Relaxed structures: I4/mcm Cr5B3(112) on P-3m1 Ti2O(10-10)

2 cells of Cr5B3(112) on 7 of Ti2O(10-10), with [1-31] along [1-21-6]; the film is strained by +2.2% and +2.0% in the plane and −0.7% along its normal. The learned potential PET-MAD placed the film on the substrate, for up to three pairs of terminations. DFT then relaxed up to 6 Å on each side of the interface, with the rest of the substrate held and the rest of the film rigid, and the same atoms of each slab alone.

The interface (48 B, 80 Cr, 35 O and 70 Ti atoms), relaxed in r2SCAN+rVV10:
233
Lattice="2.9481 9.6273 0 -8.8444 4.8136 0 0 0 38.4" pbc="T T F"
O -7.369 4.728 7.163
O -4.421 4.728 7.163
O -1.472 4.728 7.163
O -7.369 9.542 7.163
O -4.421 9.542 7.163
O -1.473 9.542 7.163
O 1.476 9.542 7.163
Ti -5.895 3.675 7.824
Ti -2.947 3.675 7.824
Ti 0.001 3.675 7.824
Ti -5.895 8.488 7.824
Ti -2.947 8.488 7.824
Ti 0.001 8.488 7.824
Ti -5.895 13.302 7.824
Ti -1.468 1.326 8.552
Ti -7.364 6.139 8.552
Ti -4.416 6.139 8.552
Ti -1.468 6.139 8.552
Ti 1.48 6.139 8.552
Ti -4.416 10.953 8.552
Ti -1.468 10.953 8.552
O 0.001 0.012 9.496
O -5.895 4.826 9.496
O -2.947 4.826 9.496
O 0.001 4.826 9.496
O -5.895 9.639 9.496
O -2.947 9.639 9.496
O 0.001 9.639 9.496
Ti -4.426 3.521 10.364
Ti -1.477 3.521 10.364
Ti -7.374 8.335 10.364
Ti -4.426 8.335 10.364
Ti -1.477 8.335 10.364
Ti 1.471 8.335 10.364
Ti -4.426 13.149 10.364
Ti 0.002 1.286 11.181
Ti -5.894 6.1 11.181
Ti -2.946 6.1 11.181
Ti 0.002 6.1 11.181
Ti -5.894 10.913 11.181
Ti -2.946 10.913 11.181
Ti 0.002 10.913 11.181
O -7.37 4.814 12.032
O -4.422 4.814 12.032
O -1.474 4.814 12.032
O 1.474 4.814 12.032
O -4.422 9.627 12.032
O -1.474 9.627 12.032
O 1.474 9.627 12.032
Ti -5.896 3.517 12.883
Ti -2.948 3.517 12.883
Ti 0 3.517 12.883
Ti -5.896 8.33 12.883
Ti -2.948 8.33 12.883
Ti 0 8.33 12.883
Ti -5.896 13.144 12.883
Ti -7.403 6.124 13.726
Ti -4.446 6.136 13.669
Ti -1.469 6.139 13.65
Ti 1.484 6.139 13.662
Ti -4.394 10.948 13.694
Ti -1.453 10.925 13.748
Ti -1.484 1.292 13.76
O -5.894 4.842 14.545
O -2.929 4.785 14.482
O 0.007 4.783 14.483
O -5.889 9.618 14.503
O -0.016 0.047 14.632
O -2.949 9.654 14.585
O -0.014 9.673 14.66
Ti -1.447 3.517 15.435
Ti -4.399 3.562 15.41
Ti -7.369 8.372 15.442
Ti -4.424 8.387 15.506
Ti -4.429 13.213 15.498
Ti -1.502 8.443 15.628
Ti 1.434 8.445 15.598
Ti -2.912 6.167 16.011
Ti -0.024 6.173 16.014
Ti -5.927 11.004 16.058
Ti -5.902 6.189 16.191
Ti -2.958 10.999 16.237
Ti 0.013 1.363 16.36
Ti -0.036 10.986 16.397
O -1.422 4.816 16.952
O -4.299 4.913 16.952
O 1.466 4.854 16.996
O -4.507 9.742 17.022
O -7.314 4.967 17.134
O -1.569 9.79 17.3
O 1.385 9.807 17.289
Ti -5.743 3.835 17.896
Ti -2.808 3.727 18.116
Ti 0.146 3.721 18.227
Ti -1.527 6.345 18.206
Ti 1.348 6.464 18.175
Ti -5.903 8.553 18.182
Ti -5.921 13.607 18.212
Ti -4.173 6.413 18.366
Ti -4.641 11.259 18.371
Ti -3.215 8.888 18.477
Ti -0.264 8.794 18.623
Ti -7.054 6.148 18.897
Ti -1.761 11.216 18.908
Ti -1.373 1.491 18.969
B -4.375 3.577 19.888
B -5.144 5.177 19.935
B -1.174 3.764 20.054
B -2.422 7.364 20.067
B 1.019 7.613 20.052
B -8.409 4.938 20.22
B 1.642 5.951 20.198
Cr -6.562 3.575 20.266
Cr -2.906 5.159 20.255
Cr -0.498 6.045 20.326
B -3.76 10.987 20.287
Cr -5.73 12.287 20.345
B -6.766 7.823 20.461
B -0.703 10.159 20.634
Cr -4.673 7.222 20.754
Cr -5.536 9.655 20.797
Cr -2.745 2.501 20.921
Cr 1.323 9.531 20.966
Cr 0.098 2.173 21.092
Cr -2.688 9.298 21.091
Cr 0.844 4.485 21.456
Cr -6.579 5.751 21.476
Cr -0.602 8.137 21.48
Cr -2.06 11.738 21.515
Cr -4.429 4.524 21.903
Cr 1.524 6.883 22.062
Cr -1.576 4.205 22.168
Cr -2.589 6.688 22.155
Cr -4.479 11.386 22.242
Cr -5.518 13.899 22.244
B -6.377 3.681 22.346
B -0.474 6.09 22.369
Cr -6.527 7.835 22.775
Cr -0.615 10.239 22.853
B -3.221 2.882 23.013
B 0.131 3.116 22.996
B -8.026 6.257 23.008
B -4.699 6.504 22.956
B -2.106 8.638 23.007
B 1.209 8.886 23.035
B -6.142 10.044 22.986
B -2.781 10.316 23.011
Cr -4.293 8.73 23.15
Cr -1.361 1.524 23.157
B -1.521 5.668 23.735
B -4.438 12.886 23.76
Cr 0.589 5.05 23.871
Cr -6.318 5.171 23.878
Cr -0.439 7.567 23.889
Cr -2.35 12.296 23.892
Cr -3.524 4.864 24.099
Cr -6.442 12.058 24.12
Cr -1.367 3.619 24.517
Cr -8.719 4.835 24.543
Cr -2.842 7.233 24.516
Cr -4.289 10.834 24.542
Cr -8.042 7.212 24.928
Cr -2.146 9.619 24.928
Cr -3.304 2.168 25.137
Cr -5.238 6.911 25.136
Cr 0.658 9.318 25.136
Cr -6.252 9.389 25.137
B -1.205 1.578 25.299
B -4.153 8.798 25.299
Cr -1.366 5.724 25.866
Cr -4.314 12.944 25.866
B -2.852 4.128 26.009
B 0.487 4.375 26.009
B -6.884 5.579 26.008
B -3.546 5.827 26.01
B -0.988 7.985 26.008
B 2.351 8.233 26.01
B -5.8 11.348 26.009
B -2.462 11.596 26.009
Cr -5.031 4.23 26.15
Cr 0.866 6.637 26.15
B -5.185 8.378 26.695
B 0.711 10.785 26.695
Cr -0.134 0.567 26.867
Cr -1.148 3.05 26.865
Cr -3.082 7.788 26.867
Cr -4.096 10.27 26.865
Cr -7.186 7.561 27.07
Cr -1.289 9.968 27.07
Cr -3.56 2.734 27.504
Cr -5.028 6.328 27.506
Cr 0.868 8.735 27.506
Cr -6.508 9.955 27.504
Cr -2.836 5.126 27.938
Cr -5.785 12.346 27.938
Cr -0.084 4.825 28.155
Cr -6.979 4.86 28.156
Cr -1.082 7.267 28.156
Cr -3.032 12.045 28.155
B -4.889 4.288 28.313
B 1.007 6.695 28.313
Cr -2.088 1.22 28.802
Cr -5.036 8.44 28.802
B -1.704 3.467 28.962
B -6.514 6.845 28.971
B -3.188 7.1 28.962
B -7.208 8.545 28.968
B -0.618 9.252 28.971
B 2.708 9.507 28.962
B -4.652 10.688 28.962
B -1.312 10.952 28.968
Cr 0.174 2.142 29.102
Cr -2.775 9.362 29.102
Cr -3.769 3.243 29.808
Cr -4.823 5.82 29.81
Cr 1.073 8.227 29.81
Cr -6.717 10.463 29.808
B -5.873 3.887 29.865
B 0.023 6.294 29.865
Cr -2.045 5.446 30.02
Cr -4.993 12.666 30.02
Cr 0.04 4.139 30.409
Cr -7.372 5.436 30.412
Cr -1.476 7.843 30.412
Cr -2.908 11.36 30.409
Cr -6.5 7.848 30.789
Cr -0.604 10.255 30.789
Cr -1.761 2.603 30.908
Cr -3.848 7.688 30.904
Cr -4.709 9.823 30.908
Cr 2.048 10.094 30.904
B 0.353 2.215 31.273
B -2.596 9.435 31.273

The strained slab of I4/mcm Cr5B3(112) alone (48 B and 80 Cr atoms), relaxed in r2SCAN+rVV10:
128
Lattice="2.9481 9.6273 0 -8.8444 4.8136 0 0 0 25.6" pbc="T T F"
B -4.346 3.561 7.159
B -4.992 5.141 7.159
B 1.55 5.968 7.159
B 0.905 7.548 7.159
Cr -2.879 5.082 7.33
Cr -5.827 12.302 7.33
B -1.063 3.834 7.39
B -8.351 4.837 7.39
B -2.455 7.244 7.39
B -4.011 11.055 7.39
Cr -6.515 3.597 7.48
Cr -0.619 6.004 7.48
B -6.641 7.758 7.871
B -0.745 10.165 7.871
Cr -2.685 2.442 8.044
Cr -4.588 7.103 8.044
Cr 1.309 9.51 8.044
Cr -5.633 9.663 8.044
Cr 0.09 2.082 8.248
Cr -2.858 9.302 8.248
Cr 0.812 4.452 8.468
Cr -6.579 5.708 8.468
Cr -0.683 8.115 8.468
Cr -2.136 11.672 8.468
Cr -4.353 4.48 9.13
Cr 1.543 6.887 9.13
Cr -1.593 4.188 9.378
Cr -2.586 6.62 9.378
Cr -4.541 11.409 9.378
Cr -5.534 13.84 9.378
B -6.352 3.664 9.49
B -0.456 6.071 9.49
Cr -6.512 7.811 10.018
Cr -0.616 10.217 10.018
B 0.153 3.096 10.12
B -7.999 6.215 10.12
B -2.103 8.622 10.12
B -2.795 10.316 10.12
B -3.211 2.827 10.153
B -4.695 6.46 10.153
B 1.201 8.866 10.153
B -6.159 10.047 10.153
Cr -1.349 1.494 10.275
Cr -4.297 8.715 10.275
B -1.485 5.651 10.899
B -4.433 12.871 10.899
Cr 0.607 5.032 10.999
Cr -6.321 5.15 10.999
Cr -0.424 7.557 10.999
Cr -2.341 12.252 10.999
Cr -3.508 4.825 11.261
Cr -6.456 12.045 11.261
Cr -1.35 3.586 11.664
Cr -8.729 4.813 11.665
Cr -2.833 7.22 11.665
Cr -4.298 10.806 11.664
Cr -8.039 7.187 12.064
Cr -2.143 9.594 12.064
Cr -3.301 2.144 12.273
Cr -5.235 6.886 12.272
Cr 0.661 9.293 12.272
Cr -6.249 9.364 12.273
B -1.202 1.553 12.435
B -4.15 8.774 12.435
Cr -1.363 5.699 13.003
Cr -4.311 12.92 13.003
B -2.849 4.103 13.146
B 0.49 4.351 13.145
B -6.881 5.554 13.144
B -3.543 5.802 13.146
B -0.985 7.961 13.144
B 2.354 8.209 13.146
B -5.797 11.323 13.146
B -2.459 11.571 13.145
Cr -5.028 4.206 13.286
Cr 0.869 6.613 13.286
B -5.182 8.354 13.831
B 0.715 10.761 13.831
Cr -0.131 0.543 14.003
Cr -1.145 3.025 14.001
Cr -3.079 7.763 14.003
Cr -4.093 10.246 14.001
Cr -7.183 7.536 14.206
Cr -1.286 9.943 14.206
Cr -3.557 2.71 14.64
Cr -5.025 6.304 14.642
Cr 0.871 8.71 14.642
Cr -6.505 9.93 14.64
Cr -2.833 5.101 15.074
Cr -5.782 12.321 15.074
Cr -6.976 4.835 15.292
Cr -0.081 4.8 15.291
Cr -1.08 7.242 15.292
Cr -3.029 12.021 15.291
B -4.886 4.263 15.449
B 1.01 6.67 15.449
Cr -2.085 1.195 15.938
Cr -5.033 8.416 15.938
B -1.701 3.443 16.098
B -6.511 6.82 16.107
B -3.185 7.076 16.098
B -7.205 8.52 16.104
B -0.615 9.227 16.107
B 2.712 9.482 16.098
B -4.649 10.663 16.098
B -1.309 10.927 16.104
Cr 0.176 2.117 16.238
Cr -2.772 9.338 16.238
Cr -3.766 3.218 16.944
Cr -4.82 5.795 16.946
Cr 1.076 8.202 16.946
Cr -6.714 10.438 16.944
B -5.87 3.862 17.001
B 0.027 6.269 17.001
Cr -2.042 5.421 17.157
Cr -4.99 12.642 17.157
Cr 0.043 4.114 17.545
Cr -7.369 5.412 17.548
Cr -1.473 7.818 17.548
Cr -2.905 11.335 17.545
Cr -6.497 7.824 17.925
Cr -0.601 10.23 17.925
Cr -1.758 2.578 18.044
Cr -3.845 7.663 18.04
Cr -4.706 9.799 18.044
Cr 2.051 10.07 18.04
B 0.356 2.19 18.409
B -2.593 9.411 18.409

The interface (48 B, 80 Cr, 35 O and 70 Ti atoms), relaxed in r2SCAN+rVV10:
233
Lattice="2.9481 9.6273 0 -8.8444 4.8136 0 0 0 38.4" pbc="T T F"
O -7.369 4.728 7.232
O -4.421 4.728 7.232
O -1.472 4.728 7.232
O -7.369 9.542 7.232
O -4.421 9.542 7.232
O -1.473 9.542 7.232
O 1.476 9.542 7.232
Ti -5.895 3.675 7.893
Ti -2.947 3.675 7.893
Ti 0.001 3.675 7.893
Ti -5.895 8.488 7.893
Ti -2.947 8.488 7.893
Ti 0.001 8.488 7.893
Ti -5.895 13.302 7.893
Ti -1.468 1.326 8.621
Ti -7.364 6.139 8.621
Ti -4.416 6.139 8.621
Ti -1.468 6.139 8.621
Ti 1.48 6.139 8.621
Ti -4.416 10.953 8.621
Ti -1.468 10.953 8.621
O 0.001 0.012 9.565
O -5.895 4.826 9.565
O -2.947 4.826 9.565
O 0.001 4.826 9.565
O -5.895 9.639 9.565
O -2.947 9.639 9.565
O 0.001 9.639 9.565
Ti -4.426 3.521 10.434
Ti -1.477 3.521 10.434
Ti -7.374 8.335 10.434
Ti -4.426 8.335 10.434
Ti -1.477 8.335 10.434
Ti 1.471 8.335 10.434
Ti -4.426 13.149 10.434
Ti 0.002 1.286 11.25
Ti -5.894 6.1 11.25
Ti -2.946 6.1 11.25
Ti 0.002 6.1 11.25
Ti -5.894 10.913 11.25
Ti -2.946 10.913 11.25
Ti 0.002 10.913 11.25
O -7.37 4.814 12.101
O -4.422 4.814 12.101
O -1.474 4.814 12.101
O 1.474 4.814 12.101
O -4.422 9.627 12.101
O -1.474 9.627 12.101
O 1.474 9.627 12.101
Ti -5.896 3.517 12.952
Ti -2.948 3.517 12.952
Ti 0 3.517 12.952
Ti -5.896 8.33 12.952
Ti -2.948 8.33 12.952
Ti 0 8.33 12.952
Ti -5.896 13.144 12.952
Ti -1.493 6.135 13.738
Ti 1.485 6.14 13.74
Ti -1.468 1.296 13.813
Ti -7.395 6.114 13.802
Ti -4.452 6.131 13.77
Ti -4.399 10.948 13.77
Ti -1.45 10.931 13.797
O -5.911 4.838 14.646
O -2.969 4.815 14.596
O -0.001 4.801 14.565
O -5.892 9.618 14.577
O -2.934 9.623 14.626
O -0.01 0.023 14.693
O 0 9.641 14.676
Ti -4.439 3.54 15.528
Ti -1.488 3.53 15.48
Ti -7.384 8.332 15.479
Ti -4.409 8.355 15.552
Ti -1.481 8.373 15.636
Ti 1.473 8.385 15.634
Ti -4.439 13.205 15.597
Ti -0.003 6.152 16.136
Ti -2.984 6.153 16.22
Ti -5.846 10.955 16.18
Ti -5.923 6.172 16.338
Ti -2.962 10.934 16.266
Ti -0.044 1.349 16.429
Ti 0.022 10.946 16.369
O -1.479 4.859 17.005
O -7.36 9.635 16.991
O -4.424 4.959 17.131
O -4.422 9.617 17.125
O -7.41 4.961 17.24
O -1.505 9.657 17.216
O 1.453 9.759 17.351
Ti -2.967 3.804 18.05
Ti -5.893 3.886 18.086
Ti -0.04 3.852 18.142
Ti -5.904 8.536 18.094
Ti -1.413 6.316 18.438
Ti 1.522 6.298 18.356
Ti -0.016 8.666 18.364
Ti -5.935 13.478 18.364
Ti -4.414 10.984 18.604
Ti -1.597 11.105 18.629
Ti -4.307 6.333 18.826
Ti -2.868 8.665 18.759
Ti -7.388 6.322 18.939
Ti -1.536 1.522 19.177
B -0.059 5.391 19.937
B -3.141 12.46 19.998
Cr -2.059 4.509 20.338
Cr -6.863 9.666 20.311
Cr -3.902 2.716 20.442
Cr -5.025 4.73 20.37
Cr 0.937 7.305 20.364
Cr -5.266 11.894 20.486
Cr 0.141 3.388 20.742
Cr -7.332 4.526 20.715
Cr -1.374 7.057 20.74
Cr -2.866 10.601 20.834
Cr -0.781 9.488 21.001
B 0.18 1.346 21.242
Cr -6.552 6.94 21.18
B -2.773 8.54 21.346
Cr -4.855 9.136 21.265
Cr -3.814 6.624 21.413
Cr 1.996 9.131 21.357
Cr -1.939 1.971 21.546
Cr 0.03 5.48 22.13
B -2.127 5.577 22.206
Cr -2.989 12.686 22.169
B -1.418 3.899 22.257
B -5.483 5.335 22.342
B 0.354 7.802 22.289
B -6.954 8.923 22.286
B -4.443 11.088 22.255
B -1.113 11.331 22.31
B -5.144 12.844 22.296
Cr -3.622 3.993 22.454
Cr -6.63 11.199 22.463
B -3.804 8.145 22.897
B -0.839 0.911 22.951
Cr 0.264 2.763 23.091
Cr -7.625 5.169 23.091
Cr -1.716 7.575 23.085
Cr -2.731 9.993 23.1
Cr -5.79 7.322 23.334
Cr 0.073 9.733 23.337
Cr -3.633 6.102 23.735
Cr 2.223 8.51 23.741
Cr -5.127 9.691 23.734
Cr -2.139 2.5 23.798
Cr -1.5 4.876 24.16
Cr -4.463 12.078 24.176
Cr -5.605 4.643 24.395
Cr 1.301 4.559 24.377
Cr 0.286 7.05 24.379
Cr -1.644 11.787 24.385
B -3.504 4.052 24.558
B -6.459 11.268 24.561
Cr -0.716 0.973 25.101
Cr -3.665 8.198 25.085
B -0.342 3.235 25.244
B -7.712 4.438 25.245
B -5.154 6.597 25.245
B -1.816 6.845 25.245
B -5.848 8.296 25.246
B 0.742 9.004 25.245
B -3.29 10.455 25.244
B 0.048 10.703 25.246
Cr -7.333 6.7 25.386
Cr -1.437 9.107 25.386
B -4.545 3.625 25.955
B 1.352 6.032 25.955
Cr -2.449 3.033 26.117
Cr -3.461 5.514 26.116
Cr -5.397 10.254 26.117
Cr -6.409 12.734 26.116
Cr -0.657 5.212 26.327
Cr -3.605 12.433 26.327
Cr -5.868 5.181 26.721
Cr 0.028 7.588 26.721
Cr -7.35 8.809 26.722
Cr -1.454 11.216 26.722
Cr -5.161 7.587 27.138
Cr 0.735 9.993 27.138
Cr -0.457 2.56 27.38
Cr -8.267 4.84 27.38
Cr -2.371 7.247 27.38
Cr -3.406 9.78 27.38
B -7.203 6.752 27.483
B -1.306 9.159 27.483
Cr -4.379 3.694 28.106
Cr 1.518 6.101 28.106
B -2.527 2.359 28.243
B -3.989 5.942 28.244
B 1.907 8.349 28.244
B -5.475 9.58 28.243
B -6.577 3.784 28.264
B 0.011 4.497 28.265
B -0.681 6.191 28.264
B -2.938 11.717 28.265
Cr -2.168 4.595 28.36
Cr -5.116 11.816 28.36
B -8.229 6.333 28.897
B -2.333 8.74 28.897
Cr -6.084 5.786 28.994
Cr -7.077 8.223 28.995
Cr -0.187 8.193 28.994
Cr -1.18 10.63 28.995
Cr -4.332 7.924 29.229
Cr 1.564 10.331 29.229
Cr -0.67 3.144 29.914
Cr -2.116 6.684 29.915
Cr -3.619 10.364 29.914
Cr -5.064 13.905 29.915
Cr 0.081 5.518 30.165
Cr -2.867 12.738 30.165
Cr -3.057 2.738 30.374
Cr -4.105 5.303 30.374
Cr 1.792 7.71 30.374
Cr -6.005 9.958 30.374
B -2.061 4.641 30.501
B -5.009 11.861 30.501
Cr -8.067 6.402 30.93
Cr -2.171 8.809 30.93
B -6.25 5.163 30.982
B -0.354 7.57 30.982
B -7.638 8.562 30.98
B -1.742 10.969 30.98
Cr -5.826 7.319 31.08
Cr 0.071 9.726 31.08
B -1.404 1.608 31.197
B -3.715 7.269 31.197
B -4.352 8.828 31.197
B 2.181 9.676 31.197

The strained slab of I4/mcm Cr5B3(112) alone (48 B and 80 Cr atoms), relaxed in r2SCAN+rVV10:
128
Lattice="2.9481 9.6273 0 -8.8444 4.8136 0 0 0 25.6" pbc="T T F"
B -0.204 5.399 7.17
B -3.152 12.619 7.17
Cr -3.997 2.616 7.548
Cr -4.862 4.734 7.547
Cr 1.034 7.14 7.547
Cr -6.945 9.836 7.548
Cr -2.199 4.586 7.636
Cr -5.147 11.807 7.636
Cr 0.086 3.447 8.033
Cr -7.26 4.589 8.032
Cr -1.364 6.996 8.032
Cr -2.862 10.667 8.033
Cr -6.672 6.97 8.441
Cr -0.776 9.377 8.441
B 0.123 1.321 8.527
B -2.825 8.541 8.527
Cr -1.963 1.942 8.65
Cr -3.88 6.637 8.65
Cr 2.017 9.044 8.65
Cr -4.911 9.162 8.65
Cr -0.026 5.472 9.368
Cr -2.974 12.692 9.368
B -1.49 3.881 9.455
B -5.523 5.323 9.482
B -2.184 5.583 9.455
B 0.373 7.73 9.482
B -7.004 8.951 9.482
B -4.438 11.102 9.454
B -1.108 11.358 9.482
B -5.132 12.804 9.455
Cr -3.673 3.983 9.636
Cr -6.621 11.204 9.636
B -0.862 0.919 10.138
B -3.81 8.139 10.138
Cr 0.215 2.793 10.308
Cr -7.625 5.147 10.309
Cr -1.729 7.554 10.309
Cr -2.733 10.013 10.308
Cr -5.843 7.309 10.536
Cr 0.053 9.716 10.536
Cr -2.187 2.478 10.965
Cr -3.664 6.098 10.965
Cr 2.232 8.505 10.965
Cr -5.135 9.699 10.965
Cr -1.527 4.859 11.377
Cr -4.475 12.079 11.377
Cr -5.623 4.635 11.592
Cr 1.287 4.56 11.592
Cr 0.273 7.042 11.592
Cr -1.661 11.78 11.592
B -3.527 4.042 11.761
B -6.475 11.263 11.761
Cr -0.74 0.969 12.305
Cr -3.688 8.189 12.305
B -0.356 3.231 12.456
B -7.726 4.434 12.457
B -5.168 6.593 12.458
B -1.83 6.841 12.457
B -5.862 8.292 12.458
B 0.728 9 12.458
B -3.304 10.451 12.456
B 0.034 10.699 12.458
Cr -7.347 6.696 12.598
Cr -1.451 9.103 12.598
B -4.559 3.621 13.167
B 1.337 6.028 13.167
Cr -2.463 3.029 13.329
Cr -3.475 5.51 13.329
Cr 2.421 7.917 13.329
Cr -5.411 10.25 13.329
Cr -0.672 5.208 13.54
Cr -3.62 12.429 13.54
Cr -5.883 5.177 13.934
Cr 0.013 7.584 13.934
Cr -7.364 8.805 13.935
Cr -1.468 11.212 13.935
Cr -5.175 7.582 14.35
Cr 0.721 9.989 14.35
Cr -0.472 2.556 14.592
Cr -8.281 4.836 14.592
Cr -2.385 7.243 14.592
Cr -3.42 9.776 14.592
B -7.217 6.748 14.695
B -1.321 9.155 14.695
Cr -4.393 3.69 15.319
Cr 1.503 6.097 15.319
B -2.541 2.355 15.455
B -6.591 3.78 15.476
B -0.004 4.493 15.477
B -4.003 5.938 15.456
B -0.695 6.187 15.476
B 1.893 8.345 15.456
B -5.489 9.575 15.455
B -2.952 11.713 15.477
Cr -2.183 4.591 15.573
Cr -5.131 11.812 15.573
B -8.244 6.329 16.11
B -2.348 8.736 16.11
Cr -6.098 5.782 16.206
Cr -7.091 8.219 16.207
Cr -0.202 8.189 16.206
Cr -1.195 10.626 16.207
Cr -4.347 7.92 16.441
Cr 1.549 10.327 16.441
Cr -0.685 3.14 17.127
Cr -2.131 6.68 17.128
Cr -3.633 10.36 17.127
Cr -5.079 13.901 17.128
Cr 0.067 5.514 17.377
Cr -2.881 12.734 17.377
Cr -3.071 2.733 17.587
Cr -4.119 5.299 17.586
Cr 1.777 7.705 17.586
Cr -6.02 9.954 17.587
B -2.075 4.637 17.713
B -5.023 11.857 17.713
Cr -8.081 6.398 18.143
Cr -2.185 8.805 18.143
B -6.264 5.159 18.194
B -0.368 7.566 18.194
B -7.653 8.558 18.192
B -1.757 10.965 18.192
Cr -5.84 7.315 18.293
Cr 0.056 9.722 18.293
B -1.418 1.604 18.409
B -3.73 7.265 18.409
B -4.366 8.824 18.409
B 2.167 9.672 18.409
